Relaxed structures from a DFT study of MoO(C6H6) adsorbed on Mo(110) precovered with 10.7 O per nm²

They can include metastable forms and reference structures, such as a clean host or a free molecule. Learned potentials proposed many of the starting structures, and made any amorphous part.

A slab (C6H6Mo65O13), relaxed in rev-vdW-DF2 with the first 32 atoms held:
90
Lattice="10.9074 0 0 -3.6358 10.2836 0 0 0 25" pbc="T T F"
Mo 0 0 6
Mo 2.727 0 6
Mo 5.454 0 6
Mo 8.181 0 6
Mo -0.909 2.571 6
Mo 1.818 2.571 6
Mo 4.545 2.571 6
Mo 7.272 2.571 6
Mo -1.818 5.142 6
Mo 0.909 5.142 6
Mo 3.636 5.142 6
Mo 6.363 5.142 6
Mo -2.727 7.713 6
Mo 0 7.713 6
Mo 2.727 7.713 6
Mo 5.454 7.713 6
Mo 0.909 1.285 8.226
Mo 3.636 1.285 8.226
Mo 6.363 1.285 8.226
Mo 9.089 1.285 8.226
Mo 0 3.856 8.226
Mo 2.727 3.856 8.226
Mo 5.454 3.856 8.226
Mo 8.181 3.856 8.226
Mo -0.909 6.427 8.226
Mo 1.818 6.427 8.226
Mo 4.545 6.427 8.226
Mo 7.272 6.427 8.226
Mo -1.818 8.998 8.226
Mo 0.909 8.998 8.226
Mo 3.636 8.998 8.226
Mo 6.363 8.998 8.226
Mo 0.002 0.021 10.427
Mo 2.717 0.018 10.436
Mo 1.814 2.591 10.426
Mo 4.544 2.567 10.479
Mo 7.265 2.574 10.47
Mo 9.982 2.591 10.461
Mo 3.599 5.131 10.45
Mo 0.858 5.155 10.466
Mo 6.324 5.155 10.476
Mo 9.031 5.169 10.484
Mo -0.037 7.737 10.486
Mo 2.7 7.736 10.521
Mo 5.41 7.729 10.453
Mo 8.147 7.756 10.507
Mo 1.819 10.281 10.45
Mo 4.536 10.281 10.47
Mo 1.015 1.401 12.611
Mo 3.661 1.341 12.652
Mo 6.436 1.275 12.71
Mo 9.128 1.391 12.684
Mo 2.627 3.913 12.697
Mo 5.393 3.87 12.738
Mo -0.1 3.96 12.72
Mo 8.079 3.952 12.737
Mo 4.269 6.289 12.665
Mo 1.586 6.431 12.739
Mo -1.108 6.484 12.734
Mo 7.018 6.525 12.687
Mo 0.768 9.096 12.678
Mo 6.42 9.257 12.699
Mo -1.92 9.107 12.784
Mo 3.802 8.872 12.879
O 5.432 7.759 13.658
O 2.347 9.849 13.783
O 5.06 2.174 13.87
O 7.817 2.239 13.915
O 2.391 2.261 13.891
O 4.051 4.737 13.949
O 1.31 4.813 13.933
O -1.424 4.86 13.937
O 6.751 4.891 13.914
O 3.003 7.265 13.895
O -2.454 7.444 13.879
O 0.285 7.469 13.885
O -0.322 2.23 13.964
Mo 0.038 0.361 14.75
H 6.803 7.693 15.696
H 4.774 9.14 15.86
C 6.897 8.718 16.048
C 5.751 9.544 16.13
H -1.844 8.602 16.257
C -2.724 9.236 16.364
C 9.511 0.614 16.546
H 8.645 1.275 16.541
C 1.023 0.278 16.869
C -0.122 1.101 16.957
H 2.006 0.692 17.097
H -0.012 2.149 17.238

A slab (C6H6Mo65O13), relaxed in rev-vdW-DF2 with the first 32 atoms held:
90
Lattice="10.9074 0 0 -3.6358 10.2836 0 0 0 25" pbc="T T F"
Mo 0 0 6
Mo 2.727 0 6
Mo 5.454 0 6
Mo 8.181 0 6
Mo -0.909 2.571 6
Mo 1.818 2.571 6
Mo 4.545 2.571 6
Mo 7.272 2.571 6
Mo -1.818 5.142 6
Mo 0.909 5.142 6
Mo 3.636 5.142 6
Mo 6.363 5.142 6
Mo -2.727 7.713 6
Mo 0 7.713 6
Mo 2.727 7.713 6
Mo 5.454 7.713 6
Mo 0.909 1.285 8.226
Mo 3.636 1.285 8.226
Mo 6.363 1.285 8.226
Mo 9.089 1.285 8.226
Mo 0 3.856 8.226
Mo 2.727 3.856 8.226
Mo 5.454 3.856 8.226
Mo 8.181 3.856 8.226
Mo -0.909 6.427 8.226
Mo 1.818 6.427 8.226
Mo 4.545 6.427 8.226
Mo 7.272 6.427 8.226
Mo -1.818 8.998 8.226
Mo 0.909 8.998 8.226
Mo 3.636 8.998 8.226
Mo 6.363 8.998 8.226
Mo -0.893 2.548 10.448
Mo 0.922 5.121 10.446
Mo 2.754 7.711 10.437
Mo -0.886 10.263 10.449
Mo 1.835 2.556 10.451
Mo 4.561 2.561 10.466
Mo 7.282 2.555 10.474
Mo -1.777 5.121 10.502
Mo 3.656 5.134 10.469
Mo 6.388 5.123 10.48
Mo -2.675 7.682 10.493
Mo 0.027 7.692 10.455
Mo 5.486 7.692 10.486
Mo -3.6 10.257 10.487
Mo 1.827 10.277 10.481
Mo 4.565 10.264 10.465
Mo 0.963 1.152 12.627
Mo 1.869 6.508 12.638
Mo 0.994 9.021 12.646
Mo 9.159 1.173 12.688
Mo 3.645 1.318 12.737
Mo 6.443 1.255 12.726
Mo 0.11 3.722 12.746
Mo 8.263 3.746 12.709
Mo 5.538 3.824 12.74
Mo 2.804 3.884 12.663
Mo 7.37 6.327 12.74
Mo 4.658 6.397 12.728
Mo -1.649 8.848 12.737
Mo 6.476 8.881 12.739
Mo 3.757 8.977 12.699
Mo -0.77 6.253 12.783
O 2.275 0.265 13.869
O 4.988 0.343 13.868
O 7.752 0.315 13.915
O 10.511 0.269 13.868
O 9.587 2.789 13.876
O 4.053 2.946 13.912
O 6.839 2.883 13.926
O 8.69 5.384 13.921
O 5.931 5.455 13.941
O 5.041 8.036 13.92
O 7.846 7.956 13.915
O 2.288 8.13 13.86
O 3.068 5.515 13.979
Mo 1.186 5.12 14.7
H 0.3 2.308 15.796
H 9.379 4 15.841
C 0.52 3.336 16.087
C -0.523 4.288 16.142
H 2.668 3 16.37
C 1.851 3.718 16.439
C -0.246 5.644 16.447
H -1.047 6.383 16.41
C 2.096 5.042 16.881
C 1.071 6.014 16.854
H 3.118 5.349 17.109
H 1.301 7.054 17.085

A slab (C6H6Mo65O13), relaxed in rev-vdW-DF2 with the first 32 atoms held:
90
Lattice="10.9074 0 0 -3.6358 10.2836 0 0 0 25" pbc="T T F"
Mo 0 0 6
Mo 2.727 0 6
Mo 5.454 0 6
Mo 8.181 0 6
Mo -0.909 2.571 6
Mo 1.818 2.571 6
Mo 4.545 2.571 6
Mo 7.272 2.571 6
Mo -1.818 5.142 6
Mo 0.909 5.142 6
Mo 3.636 5.142 6
Mo 6.363 5.142 6
Mo -2.727 7.713 6
Mo 0 7.713 6
Mo 2.727 7.713 6
Mo 5.454 7.713 6
Mo 0.909 1.285 8.226
Mo 3.636 1.285 8.226
Mo 6.363 1.285 8.226
Mo 9.089 1.285 8.226
Mo 0 3.856 8.226
Mo 2.727 3.856 8.226
Mo 5.454 3.856 8.226
Mo 8.181 3.856 8.226
Mo -0.909 6.427 8.226
Mo 1.818 6.427 8.226
Mo 4.545 6.427 8.226
Mo 7.272 6.427 8.226
Mo -1.818 8.998 8.226
Mo 0.909 8.998 8.226
Mo 3.636 8.998 8.226
Mo 6.363 8.998 8.226
Mo -0.903 2.583 10.403
Mo 7.252 2.588 10.42
Mo 6.278 5.145 10.444
Mo 8.133 7.727 10.435
Mo 0.042 0 10.474
Mo 2.76 0.001 10.481
Mo 5.5 0 10.544
Mo 1.809 2.571 10.476
Mo 4.538 2.578 10.456
Mo 0.84 5.133 10.458
Mo 3.561 5.14 10.455
Mo 9.019 5.134 10.456
Mo -0.045 7.744 10.487
Mo 2.668 7.733 10.502
Mo 5.401 7.733 10.477
Mo 4.583 10.256 10.486
Mo 9.147 1.468 12.537
Mo -1.283 6.44 12.638
Mo 4.177 6.403 12.645
Mo 6.904 6.429 12.625
Mo 0.96 1.359 12.716
Mo 3.693 1.407 12.684
Mo 6.481 1.382 12.669
Mo -0.142 3.933 12.715
Mo 2.595 3.906 12.734
Mo 5.354 3.881 12.732
Mo 8.034 3.956 12.663
Mo 1.452 6.385 12.657
Mo -1.346 9.074 12.808
Mo 6.846 9.057 12.779
Mo 1.413 8.99 13.004
Mo 4.187 9.07 12.961
O 0.075 7.588 13.739
O 5.519 7.641 13.697
O -2.658 7.741 13.681
O 2.801 7.609 13.76
O 2.331 2.233 13.917
O 5.159 2.235 13.909
O -1.508 4.833 13.888
O 1.241 4.818 13.938
O 3.992 4.823 13.915
O 6.734 4.833 13.909
O -0.016 10.077 13.909
O 2.798 10.108 13.947
O -0.431 2.25 13.955
Mo 9.792 0.475 14.756
H 6.974 7.939 15.749
H 4.531 8.44 16.058
C 6.659 8.93 16.069
H -2.211 9.712 16.199
C 5.273 9.213 16.258
C -3.269 9.933 16.345
C 8.5 0.226 16.658
H 7.439 0.468 16.721
C -0.041 0.937 16.761
C 9.478 1.235 16.888
H 0.698 1.729 16.889
H 9.162 2.252 17.12

A slab (C6H6Mo65O13), relaxed in rev-vdW-DF2 with the first 32 atoms held:
90
Lattice="10.9074 0 0 -3.6358 10.2836 0 0 0 25" pbc="T T F"
Mo 0 0 6
Mo 2.727 0 6
Mo 5.454 0 6
Mo 8.181 0 6
Mo -0.909 2.571 6
Mo 1.818 2.571 6
Mo 4.545 2.571 6
Mo 7.272 2.571 6
Mo -1.818 5.142 6
Mo 0.909 5.142 6
Mo 3.636 5.142 6
Mo 6.363 5.142 6
Mo -2.727 7.713 6
Mo 0 7.713 6
Mo 2.727 7.713 6
Mo 5.454 7.713 6
Mo 0.909 1.285 8.226
Mo 3.636 1.285 8.226
Mo 6.363 1.285 8.226
Mo 9.089 1.285 8.226
Mo 0 3.856 8.226
Mo 2.727 3.856 8.226
Mo 5.454 3.856 8.226
Mo 8.181 3.856 8.226
Mo -0.909 6.427 8.226
Mo 1.818 6.427 8.226
Mo 4.545 6.427 8.226
Mo 7.272 6.427 8.226
Mo -1.818 8.998 8.226
Mo 0.909 8.998 8.226
Mo 3.636 8.998 8.226
Mo 6.363 8.998 8.226
Mo 4.569 2.577 10.447
Mo -2.71 7.693 10.425
Mo 0.03 7.686 10.418
Mo -0.872 2.545 10.504
Mo 1.833 2.549 10.49
Mo 7.299 2.552 10.491
Mo -1.793 5.128 10.474
Mo 0.933 5.124 10.466
Mo 3.643 5.138 10.476
Mo 6.383 5.132 10.483
Mo 2.753 7.697 10.462
Mo 5.47 7.702 10.461
Mo -3.594 10.261 10.488
Mo -0.898 10.266 10.452
Mo 1.849 10.273 10.46
Mo 4.586 10.255 10.496
Mo 3.742 1.313 12.629
Mo -0.922 6.347 12.643
Mo 7.303 6.331 12.637
Mo -1.686 8.895 12.618
Mo 1.023 8.988 12.64
Mo 6.493 1.233 12.731
Mo 9.211 1.198 12.732
Mo 8.25 3.744 12.739
Mo 0.077 3.765 12.721
Mo 2.792 3.827 12.722
Mo 5.53 3.792 12.716
Mo 1.81 6.428 12.741
Mo 4.597 6.37 12.72
Mo 3.752 8.94 12.726
Mo 6.522 8.891 12.71
Mo 1.1 1.174 12.878
O 10.523 0.225 13.92
O 7.778 0.289 13.921
O 9.572 2.832 13.924
O 1.386 2.866 13.946
O 4.112 2.91 13.901
O 6.833 2.857 13.929
O 5.936 5.448 13.884
O 0.386 5.499 13.886
O 3.161 5.481 13.897
O 8.608 5.459 13.871
O 5.1 8.008 13.895
O 2.261 8.071 13.895
O 4.893 0.295 13.982
Mo -0.647 10.094 14.642
H -1.448 7.169 15.636
H 7.536 8.777 15.642
C -1.297 8.204 15.949
C -2.384 9.107 15.964
C 1.449 0.182 16.329
H 0.621 0.887 16.268
H 0.845 7.965 16.314
C -0.007 8.642 16.369
C 2.72 0.596 16.831
C 0.155 9.961 16.866
H 2.878 1.635 17.118
H 4.784 0.019 17.162

A slab (C6H6Mo65O13), relaxed in rev-vdW-DF2 with the first 32 atoms held:
90
Lattice="10.9074 0 0 -3.6358 10.2836 0 0 0 25" pbc="T T F"
Mo 0 0 6
Mo 2.727 0 6
Mo 5.454 0 6
Mo 8.181 0 6
Mo -0.909 2.571 6
Mo 1.818 2.571 6
Mo 4.545 2.571 6
Mo 7.272 2.571 6
Mo -1.818 5.142 6
Mo 0.909 5.142 6
Mo 3.636 5.142 6
Mo 6.363 5.142 6
Mo -2.727 7.713 6
Mo 0 7.713 6
Mo 2.727 7.713 6
Mo 5.454 7.713 6
Mo 0.909 1.285 8.226
Mo 3.636 1.285 8.226
Mo 6.363 1.285 8.226
Mo 9.089 1.285 8.226
Mo 0 3.856 8.226
Mo 2.727 3.856 8.226
Mo 5.454 3.856 8.226
Mo 8.181 3.856 8.226
Mo -0.909 6.427 8.226
Mo 1.818 6.427 8.226
Mo 4.545 6.427 8.226
Mo 7.272 6.427 8.226
Mo -1.818 8.998 8.226
Mo 0.909 8.998 8.226
Mo 3.636 8.998 8.226
Mo 6.363 8.998 8.226
Mo 7.295 2.555 10.429
Mo -0.006 7.701 10.445
Mo 1.821 10.28 10.432
Mo 4.558 10.252 10.407
Mo 0.019 0.004 10.501
Mo 2.717 0.01 10.477
Mo -0.865 2.531 10.483
Mo 1.839 2.547 10.534
Mo 4.558 2.551 10.482
Mo -1.788 5.116 10.483
Mo 3.689 5.125 10.483
Mo 6.398 5.117 10.47
Mo 0.943 5.157 10.459
Mo 2.74 7.701 10.46
Mo 5.477 7.688 10.455
Mo 8.178 7.711 10.474
Mo 8.989 1.149 12.623
Mo 6.432 1.186 12.6
Mo 8.372 3.782 12.611
Mo 0.88 8.939 12.633
Mo 3.641 8.88 12.644
Mo 2.911 3.845 12.723
Mo 5.652 3.753 12.728
Mo 0.276 4.016 12.696
Mo 4.657 6.331 12.724
Mo 7.368 6.349 12.731
Mo -0.843 6.43 12.716
Mo 1.944 6.393 12.73
Mo 6.324 8.9 12.717
Mo -1.819 9.001 12.689
Mo 3.734 1.181 12.812
Mo 0.68 1.445 13.108
O 9.86 2.709 13.68
O 2.165 0.414 13.881
O 4.217 2.898 13.901
O 5.995 5.361 13.914
O 8.7 5.36 13.869
O 3.247 5.482 13.94
O 0.507 5.588 13.946
O 4.912 7.997 13.913
O 7.681 8.013 13.889
O -0.514 8.081 13.883
O 10.208 0.237 13.953
O 1.499 3.034 13.982
O 2.219 8.162 13.982
Mo 2.011 10.12 14.647
H 6.083 2.824 15.646
H 8.178 1.444 15.721
C 7.221 1.006 16.009
C 6.043 1.785 15.973
H 3.877 1.798 16.214
C 4.787 1.206 16.304
H 4.418 9.305 16.388
C 3.524 9.928 16.419
C 1.106 10.156 16.809
C 2.289 9.39 16.872
H 0.147 9.706 17.069
H 2.237 8.34 17.162

A slab (Mo64O12), relaxed in rev-vdW-DF2 with the first 32 atoms held:
76
Lattice="10.9074 0 0 -3.6358 10.2836 0 0 0 25" pbc="T T F"
Mo 0 0 6
Mo 2.727 0 6
Mo 5.454 0 6
Mo 8.181 0 6
Mo -0.909 2.571 6
Mo 1.818 2.571 6
Mo 4.545 2.571 6
Mo 7.272 2.571 6
Mo -1.818 5.142 6
Mo 0.909 5.142 6
Mo 3.636 5.142 6
Mo 6.363 5.142 6
Mo -2.727 7.713 6
Mo 0 7.713 6
Mo 2.727 7.713 6
Mo 5.454 7.713 6
Mo 0.909 1.285 8.226
Mo 3.636 1.285 8.226
Mo 6.363 1.285 8.226
Mo 9.089 1.285 8.226
Mo 0 3.856 8.226
Mo 2.727 3.856 8.226
Mo 5.454 3.856 8.226
Mo 8.181 3.856 8.226
Mo -0.909 6.427 8.226
Mo 1.818 6.427 8.226
Mo 4.545 6.427 8.226
Mo 7.272 6.427 8.226
Mo -1.818 8.998 8.226
Mo 0.909 8.998 8.226
Mo 3.636 8.998 8.226
Mo 6.363 8.998 8.226
Mo 0.932 5.122 10.411
Mo 0.038 7.688 10.445
Mo -0.887 2.567 10.473
Mo 1.847 2.567 10.457
Mo 4.572 2.552 10.46
Mo 7.28 2.564 10.489
Mo -1.781 5.13 10.488
Mo 3.653 5.121 10.469
Mo 6.388 5.121 10.476
Mo -2.682 7.689 10.481
Mo 2.743 7.688 10.463
Mo 5.472 7.697 10.482
Mo -3.607 10.272 10.489
Mo -0.88 10.268 10.465
Mo 1.829 10.272 10.49
Mo 4.56 10.275 10.483
Mo 0.947 1.17 12.65
Mo 2.717 3.874 12.584
Mo -0.758 6.303 12.645
Mo 9.141 1.182 12.737
Mo 3.627 1.284 12.741
Mo 6.421 1.263 12.74
Mo 0.083 3.7 12.664
Mo 8.236 3.734 12.732
Mo 7.385 6.338 12.732
Mo 1.873 6.422 12.669
Mo 4.679 6.454 12.657
Mo -1.638 8.857 12.724
Mo 6.49 8.903 12.727
Mo 1.018 8.986 12.659
Mo 3.746 8.993 12.725
Mo 5.459 3.871 12.754
O 8.812 5.419 13.844
O 2.257 0.241 13.861
O 4.961 0.307 13.873
O 7.734 0.327 13.942
O 10.502 0.269 13.885
O 9.645 2.838 13.889
O 6.791 2.917 13.919
O 3.957 2.983 13.863
O 5.911 5.502 13.903
O 2.296 7.975 13.861
O 5.046 8.04 13.9
O 7.854 7.966 13.889
